Relaxed structures from a DFT study of the aqueous equilibrium [Fe(H2O)6]³⁺ + NO2⁻ ⇌ [Fe(NO2)(H2O)5]²⁺ + H2O; ligand, in any protonation state: nitrite

They can include metastable forms and fragments. Learned potentials proposed many of the starting structures.

A dissolved species (1 Fe, 10 H, 1 N and 7 O atoms, charge +2, sextet), relaxed in B3LYP-D4 in a continuum of water:
19
pbc="F F F"
Fe 0.105 -0.039 -0.226
O 1.308 0.887 -1.845
N 1.43 -0.142 -2.544
O 0.853 -1.119 -2.022
O -0.818 -1.906 -0.164
O 1.757 -0.777 0.714
O -1.512 0.699 -1.223
O -1.015 -0.003 1.615
O 0.608 1.862 0.483
H -1.612 -1.969 0.395
H -1.01 -2.367 -0.999
H 2.116 -0.3 1.483
H 1.805 -1.729 0.909
H -2.38 0.282 -1.081
H -1.651 1.662 -1.25
H -1.537 0.804 1.766
H -0.478 -0.128 2.417
H 1.416 2.273 0.128
H 0.615 2.012 1.444

A dissolved species (1 Fe, 12 H, 1 N and 8 O atoms, charge +2, sextet), relaxed in B3LYP-D4 in a continuum of water:
22
pbc="F F F"
Fe 0.052 0.054 0.04
O -0.684 -0.541 3.108
N -0.82 0.356 2.284
O -1.429 1.386 2.507
O 0.051 -1.582 -1.406
O -0.64 1.262 -1.546
O -2.015 -0.464 0.088
O 2.044 0.249 -0.784
O 0.725 1.9 0.804
O 0.945 -1.398 1.206
H -0.807 -1.964 -1.654
H 0.514 -1.407 -2.242
H -0.187 2.108 -1.7
H -0.72 0.831 -2.415
H -2.453 -0.484 -0.781
H -2.26 -1.296 0.529
H 2.09 0.308 -1.753
H 2.672 -0.448 -0.53
H 0.073 2.515 1.183
H 1.292 2.413 0.203
H 0.502 -1.529 2.074
H 1.054 -2.268 0.785

A dissolved species (1 Fe, 10 H, 1 N and 7 O atoms, charge +2, sextet), relaxed in B3LYP-D4 in a continuum of water:
19
pbc="F F F"
Fe -0.058 -0.124 -0.221
O -1.271 -1.358 -1.631
N -0.306 -1.935 -2.174
O 0.783 -1.559 -1.689
O -2.041 0.371 0.169
O 0.088 1.439 1.257
O -0.168 -1.602 1.171
O 2.011 -0.052 0.051
O 0.049 1.303 -1.673
H -2.218 0.822 1.013
H -2.738 -0.295 0.039
H 0.435 1.158 2.122
H 0.637 2.195 0.982
H -0.931 -1.638 1.775
H 0.627 -1.831 1.683
H 2.527 -0.816 -0.263
H 2.363 0.186 0.927
H -0.675 1.95 -1.742
H 0.885 1.786 -1.797

A dissolved species (1 Fe, 10 H, 1 N and 7 O atoms, charge +2, sextet), relaxed in B3LYP-D4 in a continuum of water:
19
pbc="F F F"
Fe 0.033 0.215 0.05
O -1.094 -2.416 0.92
N -0.511 -1.927 -0.043
O -0.225 -2.588 -1.038
O 0.719 -0.146 -1.839
O -0.739 0.151 1.935
O 0.572 2.202 0.011
O -1.8 0.702 -0.707
O 1.851 -0.273 0.843
H 0.665 -1.1 -2.064
H 1.607 0.17 -2.083
H -1.16 -0.712 2.133
H -1.353 0.853 2.217
H 1.511 2.457 0.045
H 0.123 2.822 -0.59
H -1.967 0.55 -1.655
H -2.603 0.435 -0.224
H 1.896 -0.586 1.764
H 2.476 -0.808 0.322

A dissolved species (1 Fe, 8 H, 1 N and 6 O atoms, charge +2, sextet), relaxed in B3LYP-D4 in a continuum of water:
16
pbc="F F F"
Fe 0.008 -0.075 -0.084
O 1.855 -0.682 -0.932
N 1.409 -1.02 -2.058
O 0.179 -0.847 -2.134
O 0.383 1.805 -0.755
O -1.962 0.154 -0.348
O 0.651 0.48 1.731
O -0.25 -1.963 0.603
H 1.195 1.28 1.849
H -1.082 -2.197 1.053
H -2.328 0.095 -1.251
H 1.253 2.213 -0.592
H -2.439 0.866 0.117
H -0.293 2.498 -0.642
H 0.476 -2.421 1.063
H 0.945 -0.185 2.381

A dissolved species (1 Fe, 10 H, 1 N and 7 O atoms, charge +2, sextet), relaxed in B3LYP-D4 in a continuum of water:
19
pbc="F F F"
Fe 0.083 -0.07 0.167
O -1.97 2.23 -0.071
N -1.356 1.436 -0.932
O -1.622 1.603 -2.074
O 0.514 -0.858 -1.702
O -1.526 -1.369 0.116
O 1.54 1.321 -0.297
O 1.324 -1.377 1.151
O -0.555 0.895 1.607
H -1.596 1.918 0.821
H 1.424 -0.872 -2.044
H 0.061 -1.643 -2.053
H -2.05 -1.454 0.931
H -1.398 -2.268 -0.234
H 1.899 1.844 0.441
H 2.291 1.075 -0.866
H 1.751 -1.064 1.968
H 2.011 -1.828 0.628
H -0.825 0.48 2.443

A dissolved species (1 Fe, 10 H, 1 N and 7 O atoms, charge +2, sextet), relaxed in B3LYP-D4 in a continuum of water:
19
pbc="F F F"
Fe 0.052 -0.086 -0.044
O 1.379 2.396 1.105
N 1.608 1.333 0.543
O 2.737 0.95 0.265
O -1.143 1.471 0.581
O 1.263 -1.61 -0.665
O 0.168 -0.865 1.84
O 0.104 0.699 -1.927
O -1.712 -1.118 -0.447
H -1.968 1.276 1.059
H -0.662 2.169 1.071
H 0.973 -2.142 -1.428
H 2.209 -1.416 -0.792
H -0.468 -0.586 2.522
H 0.33 -1.818 1.958
H -0.556 1.365 -2.187
H 0.263 0.122 -2.695
H -2.236 -1.425 0.314
H -2.34 -0.714 -1.071

A dissolved species with 12 outer waters (1 Fe, 34 H, 1 N and 19 O atoms, charge +2, sextet), relaxed in B3LYP-D4 in a continuum of water:
55
pbc="F F F"
Fe -0.412 -0.445 -1.058
O -1.863 -1.489 -2.445
N -1.029 -2.156 -3.1
O 0.139 -1.948 -2.72
O -2.33 0.221 -0.426
O 0.041 0.941 0.43
O -0.541 -2.005 0.172
O 1.685 -0.575 -1.107
O -0.33 0.964 -2.531
H -2.364 0.35 0.562
H -3.078 -0.396 -0.633
H 0.741 0.693 1.088
H 0.139 1.903 0.178
H -1.391 -2.175 0.698
H 0.252 -2.286 0.71
H 2.107 -1.483 -1.142
H 2.138 -0.098 -0.393
H -1.047 1.645 -2.433
H 0.529 1.488 -2.539
O 1.769 2.566 -2.385
H 2.556 2.135 -2.018
H 1.345 3.029 -1.622
O 1.752 -0.03 2.244
H 1.852 -0.987 2.017
H 2.644 0.312 2.408
O 0.12 3.459 -0.397
H 0.127 4.203 0.253
H -0.762 3.455 -0.827
O 1.698 -2.64 1.451
H 1.73 -3.395 2.058
H 2.229 -2.888 0.654
O -2.775 -2.358 1.474
H -3.405 -2.284 0.727
H -2.81 -1.468 1.897
O 5.524 -2.997 -1.36
H 6.013 -3.092 -0.527
H 5.875 -2.183 -1.757
O -2.229 2.688 -1.711
H -2.988 3.047 -2.196
H -2.564 1.929 -1.186
O 2.841 -2.957 -0.987
H 3.822 -2.974 -1.137
H 2.466 -3.655 -1.547
O -4.226 -1.691 -0.857
H -3.883 -2.045 -1.695
H -5.171 -1.529 -1.002
O -0.417 0.602 3.841
H -0.448 0.031 4.623
H 0.4 0.337 3.358
O 0.168 5.519 1.408
H 0.013 5.228 2.32
H 1.028 5.967 1.439
O -2.582 0.289 2.25
H -3.305 0.807 2.635
H -1.795 0.422 2.845
